Relaxed structures: C2/c Ba2ZnO3(010) on P-3m1 Ba3MgNb2O9(10-12)

1 cell of Ba2ZnO3(010) on 1 of Ba3MgNb2O9(10-12), with [100] along [1-210]; the film is strained by +1.6% and −4.6% in the plane and +1.7% along its normal. The learned potential PET-MAD placed the film on the substrate, for up to three pairs of terminations. DFT then relaxed up to 6 Å on each side of the interface, with the rest of the substrate held and the rest of the film rigid, and the same atoms of each slab alone.

The interface (53 Ba, 7 Mg, 14 Nb, 111 O and 16 Zn atoms), relaxed in r2SCAN+rVV10:
201
Lattice="5.7618 0 0 0 12.2314 0 0 0 57.6" pbc="T T F"
O 1.43 2.07 7.089
O 4.348 2.088 7.085
O 4.445 10.164 7.212
Ba 0.026 0.127 8.101
Nb 2.893 2.198 8.139
O 2.773 8.171 8.245
Ba 0.01 3.931 8.332
O 2.886 4.183 8.325
O 2.873 12.175 8.422
Ba 0.065 8.261 8.46
Nb 3.094 10.21 8.479
Mg 2.879 6.175 8.664
O 1.332 10.17 9.527
O 4.339 2.12 9.847
O 1.355 6.129 9.836
O 4.418 6.193 9.815
O 1.422 2.145 9.855
O 4.197 10.107 9.946
O 0.003 0.072 11.22
Ba 2.873 0.082 11.235
Nb 5.761 6.157 11.219
Mg 0.028 10.224 11.247
Nb 0 1.975 11.282
Ba 2.879 4.02 11.273
O 5.743 4.153 11.286
O 0.029 8.103 11.292
Ba 2.862 8.189 11.316
O 1.401 2.075 12.649
O 4.36 2.075 12.649
O 1.441 6.142 12.703
O 4.321 6.142 12.703
O 1.48 10.208 12.758
O 4.282 10.208 12.758
Ba 0 0.023 14.147
Mg 2.881 2.062 14.146
Ba 0 4.101 14.145
O 2.881 4.166 14.131
Ba 0 8.177 14.146
O 2.881 8.177 14.146
Nb 2.881 10.267 14.074
Nb 2.881 6.088 14.218
O 2.881 12.189 14.161
O 1.48 6.147 15.534
O 4.282 6.147 15.534
O 1.401 2.048 15.643
O 4.36 2.048 15.643
O 1.441 10.213 15.588
O 4.321 10.213 15.588
O 0 0.017 17.031
Ba 2.881 0.017 17.031
Nb 0 2.107 16.959
O 0 4.029 17.046
Ba 2.881 4.094 17.032
Mg 0 6.133 17.031
O 0 8.238 17.016
Ba 2.881 8.172 17.03
Nb 0 10.159 17.103
O 1.401 10.218 18.419
O 4.36 10.218 18.419
O 1.441 2.053 18.473
O 4.321 2.053 18.473
O 1.48 6.119 18.528
O 4.282 6.119 18.528
Nb 2.881 6.179 19.843
Ba 0 0.012 19.915
O 2.881 0.077 19.901
Ba 0 4.089 19.916
O 2.881 4.089 19.916
O 2.881 8.1 19.931
Ba 0 8.165 19.917
Mg 2.881 10.204 19.916
Nb 2.881 1.999 19.988
O 1.48 2.058 21.304
O 4.282 2.058 21.304
O 1.441 6.124 21.358
O 4.321 6.124 21.358
O 1.401 10.191 21.413
O 4.36 10.191 21.413
O 0.032 4.151 22.723
Ba 2.845 4.082 22.756
O 5.73 8.121 22.797
Ba 2.898 8.221 22.756
Nb 0.017 10.28 22.761
Ba 2.889 12.18 22.795
Mg 0.006 2.07 22.859
Nb 5.759 6.056 22.854
O 0.02 12.199 22.866
O 4.123 2.165 24.121
O 4.419 6.03 24.248
O 1.374 6.136 24.206
O 1.444 10.101 24.165
O 4.355 10.189 24.223
O 1.247 2.121 24.692
Mg 2.878 6.101 25.388
O 2.872 0.05 25.571
Nb 3.017 2.048 25.577
Ba 0.148 8.283 25.617
O 2.972 8.103 25.651
Nb 2.966 10.074 25.846
O 2.796 4.107 25.918
Ba 0.035 12.137 25.904
Ba 5.653 4.096 26.068
O 4.331 1.972 26.914
O 1.468 10.207 26.896
O 4.33 10.123 27.025
O 5.3 4.7 28.588
Ba 2.283 4.793 28.71
Ba 4.69 7.523 28.707
O 1.552 7.411 28.81
Ba 2.099 10.143 29.542
Ba 4.818 1.945 29.601
O 2.084 2.659 29.844
O 4.76 9.444 30.027
O 0.595 12.155 30.097
Zn 5.115 4.962 30.682
O 3.541 6.121 30.661
Zn 1.876 7.186 30.769
Zn 1.89 1.066 30.958
Zn 5.042 11.07 31.013
O 3.489 12.223 31.03
O 0.63 6.012 31.778
O 4.837 3.424 31.854
O 2.084 8.699 31.967
Ba 2.155 3.907 32.139
Ba 4.853 8.179 32.193
O 1.669 1.434 32.932
O 5.281 10.734 32.975
Ba 4.816 1.134 33.232
Ba 2.157 10.99 33.221
Ba 5.058 4.843 34.3
Ba 1.921 7.257 34.301
O 2.456 4.633 34.682
O 4.517 7.467 34.683
Ba 1.962 2.071 35.473
O 5.031 2.552 35.543
O 1.945 9.546 35.547
Ba 5.021 10.027 35.473
O 3.49 12.162 35.609
Zn 2.21 4.991 36.622
O 0.606 6.053 36.603
Zn 4.765 7.109 36.623
Zn 4.766 0.994 36.71
Zn 2.21 11.105 36.712
O 0.608 12.168 36.731
O 3.49 6.047 37.727
O 1.943 3.432 37.788
O 5.033 8.667 37.791
Ba 5.019 3.91 37.861
Ba 1.961 8.186 37.862
O 4.517 1.35 38.652
O 2.458 10.75 38.653
Ba 1.922 1.14 39.033
Ba 5.058 10.96 39.034
Ba 2.177 4.843 40.059
Ba 4.802 7.257 40.061
O 5.337 4.633 40.442
O 1.636 7.467 40.442
Ba 4.843 2.071 41.233
Ba 2.14 10.027 41.233
O 2.151 2.552 41.303
O 4.826 9.546 41.307
O 0.609 12.162 41.369
Zn 5.09 4.991 42.382
O 3.487 6.053 42.362
Zn 1.884 7.109 42.383
Zn 1.885 0.994 42.47
Zn 5.091 11.105 42.472
O 3.489 12.168 42.491
O 4.824 3.432 43.548
O 0.609 6.047 43.486
Ba 2.138 3.91 43.621
Ba 4.841 8.186 43.622
O 2.152 8.667 43.55
O 1.636 1.35 44.412
O 5.338 10.75 44.413
Ba 4.803 1.14 44.793
Ba 2.178 10.96 44.794
Ba 5.025 4.883 45.869
Ba 1.957 7.218 45.872
O 2.362 4.57 46.17
O 4.606 7.527 46.171
Ba 1.938 2.076 46.94
Ba 5.046 10.021 46.942
O 3.489 12.163 47.128
O 4.97 2.632 47.162
O 1.999 9.466 47.165
O 0.604 6.049 48.144
Zn 4.763 1.02 48.229
Zn 2.143 4.908 48.154
Zn 4.829 7.19 48.156
Zn 2.216 11.078 48.231
O 0.609 12.166 48.324
O 3.485 6.048 48.927
O 1.889 3.307 49.245
O 5.081 8.792 49.247
Ba 4.963 3.96 49.487
Ba 2.01 8.132 49.49
O 4.468 1.308 50.158
O 2.51 10.788 50.158
Ba 1.974 1.182 50.473
Ba 5.008 10.916 50.478

The strained slab of C2/c Ba2ZnO3(010) alone (32 Ba, 48 O and 16 Zn atoms), relaxed in r2SCAN+rVV10:
96
Lattice="5.7618 0 0 0 12.2314 0 0 0 35.84" pbc="T T F"
Ba 2.161 4.809 7.021
Ba 4.896 7.303 7.02
O 5.409 4.677 7.282
O 1.647 7.436 7.284
Ba 4.928 2.03 8.019
Ba 2.128 10.083 8.02
O 2.252 2.668 8.215
O 4.802 9.444 8.215
O 0.646 12.172 8.5
O 3.529 6.057 9.125
Zn 5.134 4.964 9.222
Zn 1.924 7.149 9.223
Zn 1.978 1.072 9.321
Zn 5.077 11.04 9.321
O 3.526 12.171 9.372
O 4.915 3.359 10.307
O 0.648 6.056 10.305
O 2.141 8.754 10.309
Ba 2.201 3.907 10.522
Ba 4.858 8.205 10.521
O 1.747 1.42 11.301
O 5.31 10.692 11.301
Ba 4.869 1.101 11.617
Ba 2.191 11.011 11.619
Ba 5.098 4.85 12.672
Ba 1.961 7.264 12.674
O 2.496 4.64 13.054
O 4.557 7.474 13.055
Ba 2.001 2.078 13.845
Ba 5.06 10.033 13.846
O 5.071 2.559 13.915
O 1.985 9.553 13.919
O 3.53 12.169 13.982
Zn 2.249 4.998 14.994
O 0.646 6.059 14.975
Zn 4.805 7.115 14.995
Zn 4.806 1.001 15.082
Zn 2.25 11.112 15.085
O 0.648 12.175 15.104
O 3.53 6.054 16.099
O 1.983 3.439 16.161
Ba 5.059 3.917 16.234
Ba 2 8.193 16.235
O 5.073 8.674 16.163
O 4.557 1.357 17.024
O 2.497 10.757 17.026
Ba 1.962 1.147 17.405
Ba 5.098 10.967 17.406
Ba 2.217 4.85 18.432
Ba 4.842 7.264 18.433
O 5.377 4.64 18.814
O 1.676 7.474 18.815
Ba 4.882 2.078 19.605
Ba 2.179 10.033 19.606
O 2.19 2.559 19.675
O 4.866 9.553 19.679
O 0.649 12.169 19.741
O 3.527 6.059 20.735
Zn 1.925 1.001 20.842
Zn 5.13 4.998 20.754
Zn 1.924 7.115 20.755
Zn 5.13 11.112 20.845
O 3.529 12.175 20.864
O 4.864 3.439 21.921
O 0.649 6.054 21.859
O 2.192 8.674 21.923
Ba 2.178 3.917 21.994
Ba 4.881 8.193 21.995
O 1.676 1.357 22.784
O 5.378 10.757 22.785
Ba 4.843 1.147 23.165
Ba 2.217 10.967 23.166
Ba 5.065 4.889 24.241
Ba 1.997 7.225 24.244
O 2.401 4.577 24.543
O 4.646 7.534 24.544
Ba 1.977 2.083 25.313
Ba 5.085 10.027 25.315
O 5.01 2.639 25.534
O 2.039 9.473 25.538
O 3.529 12.169 25.501
Zn 2.183 4.915 26.526
O 0.643 6.055 26.517
Zn 4.869 7.197 26.529
Zn 4.803 1.027 26.601
Zn 2.256 11.085 26.604
O 0.648 12.173 26.697
O 3.525 6.055 27.299
O 1.929 3.314 27.618
O 5.121 8.799 27.619
Ba 5.003 3.967 27.859
Ba 2.05 8.139 27.862
O 4.508 1.314 28.53
O 2.549 10.795 28.531
Ba 2.013 1.189 28.846
Ba 5.048 10.923 28.85
